Relaxed structures from a DFT study of these cases:
- the reaction Al* + pyridine(g) → Al(py)* (py = pyridine) at a top Al atom (originally bonded to 4 F and 2 O) on amorphous AlOF
- the reaction Al(py)* + 3 F* → Al vacancy + AlF3(py)(g) (py = pyridine) at a top Al atom (originally bonded to 4 F and 2 O) on amorphous AlOF
- the reaction Al* + 3 F* → Al vacancy + AlF3(g) at a top Al atom (originally bonded to 4 F and 2 O) on amorphous AlOF
- the reaction Al* + 3 F* + pyridine(g) → Al vacancy + AlF3(py)(g) (py = pyridine) at a top Al atom (originally bonded to 4 F and 2 O) on amorphous AlOF
- the vacancy left by removing a top Al atom (originally bonded to 4 F and 2 O) and 3 F on amorphous AlOF
- a top Al atom (originally bonded to 4 F and 2 O) carrying 1 py (py = pyridine) on amorphous AlOF

They can include metastable forms and reference structures, such as a clean host or a free molecule. Learned potentials proposed many of the starting structures, and made any amorphous part.

A slab (Al36C5F36H5NO36), relaxed in r2SCAN+rVV10 with the first 50 atoms held:
119
Lattice="11.8 0 0 0 11.8 0 0 0 30" pbc="T T F"
F 10.697 7.894 6
F 9.956 0.698 6.312
F 0.081 10.541 6.388
F 7.578 2.884 6.626
F 10.168 3.12 6.922
Al 11.182 9.065 7.038
F 0.736 4.896 7.112
F 4.406 11.67 7.09
F 0.494 1.266 7.216
F 5.581 4.692 7.21
Al 8.903 1.732 7.39
Al 10.992 11.716 7.613
F 3.149 5.864 7.743
O 7.801 0.434 7.751
O 10.007 10.14 7.834
Al 11.315 3.894 7.93
F 7.989 8.231 7.868
F 2.638 10.022 7.952
Al 6.657 3.512 8.078
O 0.449 8.503 8.326
O 5.63 2.116 8.474
Al 1.987 4.706 8.517
Al 3.735 11.307 8.586
O 10.121 1.186 8.706
Al 4.669 5.369 8.722
Al 6.506 0.613 8.793
F 8.25 3.054 8.789
O 0.904 3.211 8.783
F 10.396 4.955 8.819
Al 1.187 1.349 8.881
O 0.516 11.398 8.9
O 2.969 1.115 9.017
O 3.532 3.892 8.958
O 5.281 7.063 9.12
Al 8.951 9.459 9.069
Al 6.886 7.761 9.151
Al 1.305 9.852 9.228
F 1.041 6.029 9.378
O 5.343 11.234 9.398
Al 4.187 2.355 9.492
O 6.14 4.533 9.494
Al 11.675 7.544 9.806
O 9.956 8.141 9.762
O 7.263 9.385 9.835
O 7.86 6.577 10.014
F 2.766 10.49 10.148
Al 9.255 0.782 10.188
F 3.42 5.972 10.242
F 9.342 10.8 10.253
O 7.462 0.971 10.381
F 0.778 1.419 10.601
O 0.73 8.891 10.705
Al 6.966 5.258 10.893
Al 4.448 7.248 10.914
Al 5.991 10.339 10.861
Al 9.266 7.079 11.03
O 4.952 2.058 11.071
O 5.021 8.897 11.146
O 10.955 6.382 11.167
Al 6.704 2.134 11.518
F 2.394 3.435 11.5
O 10.044 1.227 11.617
F 11.778 3.465 11.693
O 7.499 3.721 11.693
O 5.589 6.081 11.714
O 4.716 11.156 12.034
F 2.659 1.102 12.117
Al 1.127 2.109 12.149
F 7.34 10.459 12.124
Al 11.599 5.132 12.196
O 3.209 7.801 12.218
O 8.923 8.338 12.219
Al 0.542 9.413 12.369
Al 3.792 9.602 12.371
O 8.239 5.978 12.495
Al 4.503 1.058 12.606
O 10.805 10.257 12.759
Al 10.553 0.262 12.922
O 1.371 5.421 12.896
O 2.066 10.23 12.861
O 6.306 1.342 13.066
Al 2.78 4.148 13.094
Al 8.91 9.951 13.052
O 0.44 0.809 13.218
F 10.247 4.62 13.171
F 0.631 7.899 13.212
Al 8.294 4.3 13.29
F 4.036 2.896 13.356
Al 2.317 6.872 13.439
Al 7.89 7.504 13.404
Al 5.384 5.943 13.461
F 1.573 2.994 13.719
O 3.705 5.532 13.659
O 8.975 11.661 13.737
F 8.517 2.671 13.835
F 6.416 4.601 13.891
Al 1.859 11.666 13.898
F 4.657 9.37 13.965
O 6.248 7.349 14.05
F 3.521 0.465 14.157
Al 7.454 0.681 14.26
O 8.022 9.03 14.343
H 9.834 6.604 14.544
F 6.47 10.997 14.67
Al 6.257 9.173 14.805
F 2.356 7.408 15.01
N 8.611 5.049 15.17
C 9.247 6.218 15.379
F 1.316 11.239 15.397
F 7.437 1.35 15.784
H 7.537 3.499 16.02
C 7.998 4.462 16.211
F 5.985 8.908 16.41
C 9.237 6.879 16.591
H 9.739 7.832 16.689
C 7.963 5.055 17.464
C 8.563 6.29 17.654
H 7.45 4.549 18.269
H 8.515 6.788 18.613

A slab (Al36C5F36H5NO36), relaxed in r2SCAN+rVV10 with the first 50 atoms held:
119
Lattice="11.8 0 0 0 11.8 0 0 0 30" pbc="T T F"
F 10.697 7.894 6
F 9.956 0.698 6.312
F 0.081 10.541 6.388
F 7.578 2.884 6.626
F 10.168 3.12 6.922
Al 11.182 9.065 7.038
F 0.736 4.896 7.112
F 4.406 11.67 7.09
F 0.494 1.266 7.216
F 5.581 4.692 7.21
Al 8.903 1.732 7.39
Al 10.992 11.716 7.613
F 3.149 5.864 7.743
O 7.801 0.434 7.751
O 10.007 10.14 7.834
Al 11.315 3.894 7.93
F 7.989 8.231 7.868
F 2.638 10.022 7.952
Al 6.657 3.512 8.078
O 0.449 8.503 8.326
O 5.63 2.116 8.474
Al 1.987 4.706 8.517
Al 3.735 11.307 8.586
O 10.121 1.186 8.706
Al 4.669 5.369 8.722
Al 6.506 0.613 8.793
F 8.25 3.054 8.789
O 0.904 3.211 8.783
F 10.396 4.955 8.819
Al 1.187 1.349 8.881
O 0.516 11.398 8.9
O 2.969 1.115 9.017
O 3.532 3.892 8.958
O 5.281 7.063 9.12
Al 8.951 9.459 9.069
Al 6.886 7.761 9.151
Al 1.305 9.852 9.228
F 1.041 6.029 9.378
O 5.343 11.234 9.398
Al 4.187 2.355 9.492
O 6.14 4.533 9.494
Al 11.675 7.544 9.806
O 9.956 8.141 9.762
O 7.263 9.385 9.835
O 7.86 6.577 10.014
F 2.766 10.49 10.148
Al 9.255 0.782 10.188
F 3.42 5.972 10.242
F 9.342 10.8 10.253
O 7.462 0.971 10.381
F 0.786 1.422 10.602
O 0.735 8.888 10.704
Al 6.955 5.257 10.887
Al 4.444 7.254 10.91
Al 5.991 10.341 10.86
Al 9.271 7.083 11.026
O 4.948 2.057 11.074
O 5.023 8.898 11.148
O 10.951 6.385 11.172
Al 6.701 2.137 11.523
F 2.382 3.428 11.506
O 10.061 1.225 11.604
F 11.767 3.476 11.699
O 7.462 3.742 11.719
O 5.586 6.081 11.707
O 4.714 11.16 12.025
F 7.328 10.463 12.131
F 2.643 1.096 12.152
Al 1.109 2.12 12.15
Al 11.583 5.142 12.22
O 3.215 7.804 12.222
O 8.889 8.359 12.177
Al 0.553 9.414 12.369
Al 3.795 9.608 12.374
Al 4.512 1.056 12.614
O 8.242 5.984 12.564
O 10.811 10.247 12.747
Al 10.56 0.251 12.904
O 1.365 5.424 12.902
O 2.072 10.239 12.859
Al 8.918 9.951 13.049
O 6.305 1.342 13.069
Al 2.771 4.15 13.097
O 0.432 0.817 13.218
F 10.238 4.622 13.189
F 0.65 7.902 13.212
Al 8.249 4.294 13.344
F 4.031 2.906 13.356
Al 5.365 5.961 13.449
Al 2.312 6.878 13.441
Al 7.852 7.539 13.354
F 8.523 2.609 13.724
F 1.561 2.999 13.728
O 3.698 5.533 13.655
O 8.987 11.655 13.718
Al 1.883 11.695 13.874
F 6.428 4.658 13.952
O 6.204 7.4 13.994
F 4.647 9.418 13.98
F 3.559 0.466 14.159
Al 7.486 0.71 14.253
O 8.027 9.018 14.337
F 6.496 11.017 14.684
Al 6.257 9.208 14.795
F 2.383 7.416 15.011
H 10.062 3.191 15.316
N 8.715 4.753 15.294
F 1.36 11.304 15.391
H 7.358 6.309 15.544
F 7.552 1.365 15.776
C 9.666 4.013 15.893
C 8.173 5.761 16.001
F 6.013 8.865 16.391
C 10.111 4.27 17.176
C 8.578 6.094 17.279
H 10.873 3.635 17.606
H 8.105 6.93 17.777
C 9.572 5.336 17.88
H 9.912 5.566 18.882

A slab (Al36C5F36H5NO36), relaxed in r2SCAN+rVV10 with the first 50 atoms held:
119
Lattice="11.8 0 0 0 11.8 0 0 0 30" pbc="T T F"
F 10.697 7.894 6
F 9.956 0.698 6.312
F 0.081 10.541 6.388
F 7.578 2.884 6.626
F 10.168 3.12 6.922
Al 11.182 9.065 7.038
F 0.736 4.896 7.112
F 4.406 11.67 7.09
F 0.494 1.266 7.216
F 5.581 4.692 7.21
Al 8.903 1.732 7.39
Al 10.992 11.716 7.613
F 3.149 5.864 7.743
O 7.801 0.434 7.751
O 10.007 10.14 7.834
Al 11.315 3.894 7.93
F 7.989 8.231 7.868
F 2.638 10.022 7.952
Al 6.657 3.512 8.078
O 0.449 8.503 8.326
O 5.63 2.116 8.474
Al 1.987 4.706 8.517
Al 3.735 11.307 8.586
O 10.121 1.186 8.706
Al 4.669 5.369 8.722
Al 6.506 0.613 8.793
F 8.25 3.054 8.789
O 0.904 3.211 8.783
F 10.396 4.955 8.819
Al 1.187 1.349 8.881
O 0.516 11.398 8.9
O 2.969 1.115 9.017
O 3.532 3.892 8.958
O 5.281 7.063 9.12
Al 8.951 9.459 9.069
Al 6.886 7.761 9.151
Al 1.305 9.852 9.228
F 1.041 6.029 9.378
O 5.343 11.234 9.398
Al 4.187 2.355 9.492
O 6.14 4.533 9.494
Al 11.675 7.544 9.806
O 9.956 8.141 9.762
O 7.263 9.385 9.835
O 7.86 6.577 10.014
F 2.766 10.49 10.148
Al 9.255 0.782 10.188
F 3.42 5.972 10.242
F 9.342 10.8 10.253
O 7.462 0.971 10.381
F 0.847 1.441 10.615
O 0.764 8.876 10.706
Al 5.926 10.295 10.813
Al 6.988 5.273 10.908
Al 4.429 7.242 10.884
O 4.878 8.921 10.992
O 4.939 2.05 11.069
Al 9.272 7.061 11.075
O 10.994 6.389 11.183
O 10.138 1.237 11.55
Al 6.684 2.138 11.5
F 2.467 3.459 11.533
F 0.057 3.52 11.696
O 7.453 3.712 11.696
O 5.6 6.125 11.687
O 4.697 11.161 11.988
F 2.679 1.108 12.166
Al 1.176 2.17 12.153
O 3.218 7.805 12.23
Al 11.63 5.174 12.261
O 9.129 8.294 12.344
Al 3.754 9.617 12.286
O 8.28 5.922 12.448
Al 0.663 9.36 12.382
F 6.939 9.963 12.351
Al 4.527 1.045 12.606
Al 10.638 0.261 12.835
O 11.006 10.26 12.84
O 2.117 10.26 12.855
O 6.314 1.299 13.031
O 1.426 5.428 12.964
Al 2.867 4.178 13.129
F 10.25 4.531 13.139
O 0.472 0.87 13.215
Al 8.329 4.228 13.277
F 0.724 7.887 13.271
Al 9.292 9.806 13.269
F 4.104 2.914 13.38
Al 5.491 6.063 13.43
F 8.528 2.422 13.527
Al 2.389 6.876 13.492
O 9.032 11.579 13.564
F 1.648 3.015 13.746
O 3.811 5.575 13.669
Al 8.287 7.365 13.687
F 6.508 4.715 13.916
O 6.439 7.471 13.947
F 4.722 9.378 13.859
Al 1.908 11.722 13.863
Al 6.496 9.353 14.026
Al 7.599 0.749 14.141
F 3.593 0.461 14.162
O 8.208 9.083 14.452
F 6.545 11.032 14.621
F 9.374 6.688 14.768
H 10.388 3.045 14.922
F 2.516 7.461 15.044
N 8.725 4.21 15.304
F 1.379 11.318 15.376
F 7.698 1.297 15.706
C 9.799 3.506 15.7
H 7.127 5.356 15.934
C 7.979 4.781 16.26
C 10.158 3.352 17.024
H 11.034 2.768 17.27
C 8.262 4.666 17.607
C 9.372 3.938 18.003
H 7.614 5.148 18.326
H 9.619 3.828 19.051

A slab (Al36C5F36H5NO36), relaxed in r2SCAN+rVV10 with the first 50 atoms held:
119
Lattice="11.8 0 0 0 11.8 0 0 0 30" pbc="T T F"
F 10.697 7.894 6
F 9.956 0.698 6.312
F 0.081 10.541 6.388
F 7.578 2.884 6.626
F 10.168 3.12 6.922
Al 11.182 9.065 7.038
F 0.736 4.896 7.112
F 4.406 11.67 7.09
F 0.494 1.266 7.216
F 5.581 4.692 7.21
Al 8.903 1.732 7.39
Al 10.992 11.716 7.613
F 3.149 5.864 7.743
O 7.801 0.434 7.751
O 10.007 10.14 7.834
Al 11.315 3.894 7.93
F 7.989 8.231 7.868
F 2.638 10.022 7.952
Al 6.657 3.512 8.078
O 0.449 8.503 8.326
O 5.63 2.116 8.474
Al 1.987 4.706 8.517
Al 3.735 11.307 8.586
O 10.121 1.186 8.706
Al 4.669 5.369 8.722
Al 6.506 0.613 8.793
F 8.25 3.054 8.789
O 0.904 3.211 8.783
F 10.396 4.955 8.819
Al 1.187 1.349 8.881
O 0.516 11.398 8.9
O 2.969 1.115 9.017
O 3.532 3.892 8.958
O 5.281 7.063 9.12
Al 8.951 9.459 9.069
Al 6.886 7.761 9.151
Al 1.305 9.852 9.228
F 1.041 6.029 9.378
O 5.343 11.234 9.398
Al 4.187 2.355 9.492
O 6.14 4.533 9.494
Al 11.675 7.544 9.806
O 9.956 8.141 9.762
O 7.263 9.385 9.835
O 7.86 6.577 10.014
F 2.766 10.49 10.148
Al 9.255 0.782 10.188
F 3.42 5.972 10.242
F 9.342 10.8 10.253
O 7.462 0.971 10.381
F 0.752 1.438 10.6
O 0.741 8.887 10.703
Al 6.996 5.253 10.924
Al 4.456 7.227 10.913
Al 5.99 10.315 10.86
Al 9.251 7.074 11.044
O 4.96 2.045 11.08
O 10.972 6.39 11.141
O 5.007 8.883 11.135
Al 6.715 2.118 11.54
F 2.377 3.411 11.513
O 9.997 1.231 11.651
O 5.549 6.011 11.706
F 11.747 3.469 11.775
O 7.524 3.674 11.846
O 4.72 11.134 12.041
F 2.639 1.073 12.128
Al 1.117 2.111 12.151
Al 11.618 5.179 12.197
O 3.211 7.77 12.218
F 7.334 10.389 12.153
O 8.162 5.989 12.296
O 9.036 8.248 12.347
Al 0.558 9.376 12.375
Al 3.792 9.569 12.376
Al 4.504 1.034 12.598
O 10.83 10.222 12.768
Al 10.544 0.193 12.89
O 1.393 5.402 12.907
O 2.067 10.215 12.875
O 6.335 1.282 13.069
Al 2.792 4.132 13.108
F 10.213 4.766 13.142
Al 8.933 9.849 13.11
O 0.417 0.799 13.193
F 0.657 7.864 13.211
F 4.054 2.876 13.348
Al 8.297 4.572 13.36
Al 5.381 5.957 13.452
Al 2.335 6.856 13.457
Al 8.029 7.385 13.592
F 1.592 2.963 13.739
O 3.719 5.504 13.693
O 8.957 11.587 13.713
H 10.35 2.545 13.802
Al 1.872 11.68 13.864
F 6.512 4.706 13.998
O 6.254 7.355 13.979
F 4.591 9.297 13.966
F 3.546 0.456 14.147
Al 7.34 0.38 14.212
O 8.013 9.006 14.41
F 8.632 6.101 14.639
F 6.316 10.857 14.677
C 9.942 2.668 14.797
Al 6.214 9.022 14.793
N 8.848 3.452 14.871
F 2.386 7.406 15.021
F 1.32 11.393 15.399
F 7.469 1.191 15.649
H 11.41 1.471 15.786
C 10.535 2.099 15.903
C 8.318 3.689 16.084
H 7.441 4.319 16.112
F 5.871 8.787 16.388
C 9.991 2.366 17.154
C 8.871 3.175 17.241
H 10.439 1.945 18.045
H 8.41 3.405 18.191

A slab (Al36C5F36H5NO36), relaxed in r2SCAN+rVV10 with the first 50 atoms held:
119
Lattice="11.8 0 0 0 11.8 0 0 0 30" pbc="T T F"
F 10.697 7.894 6
F 9.956 0.698 6.312
F 0.081 10.541 6.388
F 7.578 2.884 6.626
F 10.168 3.12 6.922
Al 11.182 9.065 7.038
F 0.736 4.896 7.112
F 4.406 11.67 7.09
F 0.494 1.266 7.216
F 5.581 4.692 7.21
Al 8.903 1.732 7.39
Al 10.992 11.716 7.613
F 3.149 5.864 7.743
O 7.801 0.434 7.751
O 10.007 10.14 7.834
Al 11.315 3.894 7.93
F 7.989 8.231 7.868
F 2.638 10.022 7.952
Al 6.657 3.512 8.078
O 0.449 8.503 8.326
O 5.63 2.116 8.474
Al 1.987 4.706 8.517
Al 3.735 11.307 8.586
O 10.121 1.186 8.706
Al 4.669 5.369 8.722
Al 6.506 0.613 8.793
F 8.25 3.054 8.789
O 0.904 3.211 8.783
F 10.396 4.955 8.819
Al 1.187 1.349 8.881
O 0.516 11.398 8.9
O 2.969 1.115 9.017
O 3.532 3.892 8.958
O 5.281 7.063 9.12
Al 8.951 9.459 9.069
Al 6.886 7.761 9.151
Al 1.305 9.852 9.228
F 1.041 6.029 9.378
O 5.343 11.234 9.398
Al 4.187 2.355 9.492
O 6.14 4.533 9.494
Al 11.675 7.544 9.806
O 9.956 8.141 9.762
O 7.263 9.385 9.835
O 7.86 6.577 10.014
F 2.766 10.49 10.148
Al 9.255 0.782 10.188
F 3.42 5.972 10.242
F 9.342 10.8 10.253
O 7.462 0.971 10.381
F 0.777 1.44 10.616
O 0.786 8.878 10.707
Al 5.944 10.293 10.795
Al 6.986 5.271 10.915
Al 4.456 7.211 10.929
O 4.949 1.996 11.057
Al 9.295 7.029 11.056
O 5.009 8.872 11.122
O 11.002 6.388 11.183
Al 6.681 2.142 11.472
F 2.51 3.298 11.485
O 9.985 1.144 11.68
O 5.562 6.036 11.724
O 7.418 3.681 11.779
F 0.103 3.51 11.897
O 4.767 11.121 12.066
F 2.666 0.996 12.171
Al 1.166 2.137 12.162
F 7.213 10.46 12.157
O 8.15 5.978 12.294
O 3.316 7.753 12.312
O 9.16 8.184 12.433
Al 0.78 9.297 12.399
Al 11.585 5.256 12.459
Al 3.903 9.528 12.466
Al 4.505 1.034 12.591
F 9.912 4.264 12.631
O 1.585 5.379 12.756
Al 10.656 0.126 12.861
O 11.091 10.138 12.938
O 2.217 10.198 12.923
O 6.407 1.233 13.004
Al 2.882 4.125 13.049
O 0.475 0.792 13.186
F 4.17 2.821 13.316
Al 8.295 4.449 13.267
F 0.83 7.829 13.261
Al 9.43 9.576 13.448
Al 7.355 11.655 13.442
Al 5.447 5.951 13.476
Al 2.419 6.775 13.506
Al 8.156 7.227 13.653
O 9.079 11.358 13.657
F 1.742 2.93 13.751
O 3.821 5.438 13.756
Al 1.954 11.702 13.848
F 6.516 4.643 13.963
F 11.178 5.794 14.01
F 4.829 9.309 14.008
O 6.382 7.308 14.06
F 3.644 0.453 14.175
H 10.673 3.206 14.367
F 8.643 5.821 14.621
O 8.247 8.839 14.577
N 8.635 3.036 14.652
F 6.598 10.824 14.742
C 9.909 2.685 14.924
Al 6.407 8.929 14.893
H 6.644 2.778 15.144
F 2.558 7.374 15.054
C 7.65 2.456 15.366
F 1.402 11.413 15.387
C 10.236 1.729 15.869
H 11.276 1.473 16.032
C 7.902 1.489 16.326
F 6.047 8.85 16.495
C 9.214 1.11 16.577
H 7.074 1.045 16.861
H 9.436 0.347 17.313

A slab (Al36C5F36H5NO36), relaxed in r2SCAN+rVV10 with the first 50 atoms held:
119
Lattice="11.8 0 0 0 11.8 0 0 0 30" pbc="T T F"
F 10.697 7.894 6
F 9.956 0.698 6.312
F 0.081 10.541 6.388
F 7.578 2.884 6.626
F 10.168 3.12 6.922
Al 11.182 9.065 7.038
F 0.736 4.896 7.112
F 4.406 11.67 7.09
F 0.494 1.266 7.216
F 5.581 4.692 7.21
Al 8.903 1.732 7.39
Al 10.992 11.716 7.613
F 3.149 5.864 7.743
O 7.801 0.434 7.751
O 10.007 10.14 7.834
Al 11.315 3.894 7.93
F 7.989 8.231 7.868
F 2.638 10.022 7.952
Al 6.657 3.512 8.078
O 0.449 8.503 8.326
O 5.63 2.116 8.474
Al 1.987 4.706 8.517
Al 3.735 11.307 8.586
O 10.121 1.186 8.706
Al 4.669 5.369 8.722
Al 6.506 0.613 8.793
F 8.25 3.054 8.789
O 0.904 3.211 8.783
F 10.396 4.955 8.819
Al 1.187 1.349 8.881
O 0.516 11.398 8.9
O 2.969 1.115 9.017
O 3.532 3.892 8.958
O 5.281 7.063 9.12
Al 8.951 9.459 9.069
Al 6.886 7.761 9.151
Al 1.305 9.852 9.228
F 1.041 6.029 9.378
O 5.343 11.234 9.398
Al 4.187 2.355 9.492
O 6.14 4.533 9.494
Al 11.675 7.544 9.806
O 9.956 8.141 9.762
O 7.263 9.385 9.835
O 7.86 6.577 10.014
F 2.766 10.49 10.148
Al 9.255 0.782 10.188
F 3.42 5.972 10.242
F 9.342 10.8 10.253
O 7.462 0.971 10.381
F 0.796 1.43 10.603
O 0.773 8.867 10.709
Al 5.944 10.312 10.811
Al 6.998 5.263 10.914
Al 4.461 7.22 10.922
O 4.936 2.046 11.061
Al 9.272 7.046 11.057
O 5.001 8.881 11.12
O 10.989 6.379 11.178
Al 6.683 2.153 11.481
F 2.432 3.419 11.514
O 10.12 1.15 11.587
O 7.482 3.692 11.648
F 0.014 3.479 11.726
O 5.604 6.081 11.724
O 4.7 11.134 12.04
F 2.665 1.079 12.098
Al 1.141 2.112 12.155
F 7.186 10.597 12.153
Al 11.625 5.155 12.252
O 3.246 7.769 12.256
O 9.034 8.272 12.306
O 8.262 5.88 12.437
Al 0.703 9.314 12.395
Al 3.844 9.556 12.407
Al 4.464 1.048 12.572
Al 10.632 0.185 12.872
O 1.425 5.385 12.942
O 2.158 10.194 12.911
O 11.02 10.17 12.888
O 6.296 1.277 13.007
Al 2.832 4.124 13.107
O 0.48 0.786 13.216
F 10.281 4.591 13.207
Al 8.365 4.186 13.261
F 0.738 7.825 13.256
Al 9.309 9.682 13.312
F 4.083 2.85 13.355
F 8.639 2.492 13.517
Al 5.483 5.915 13.472
Al 2.397 6.817 13.494
Al 7.326 11.779 13.507
Al 8.188 7.318 13.644
O 9.054 11.461 13.629
F 1.631 2.955 13.734
O 3.789 5.489 13.676
F 6.482 4.539 13.853
F 4.797 9.268 13.933
Al 1.885 11.645 13.913
O 6.422 7.232 14.141
F 3.538 0.465 14.156
O 8.072 9.043 14.395
F 9.438 6.812 14.655
F 6.467 10.955 14.743
Al 6.34 8.967 14.844
F 2.478 7.369 15.058
N 8.621 4.192 15.353
H 10.459 5.12 15.441
F 1.351 11.249 15.423
H 6.83 3.167 15.493
C 7.714 3.465 16.036
C 9.747 4.538 15.999
F 5.954 8.878 16.441
C 9.991 4.196 17.318
C 7.886 3.086 17.353
H 7.118 2.499 17.84
H 10.916 4.513 17.78
C 9.047 3.46 18.014
H 9.214 3.175 19.045
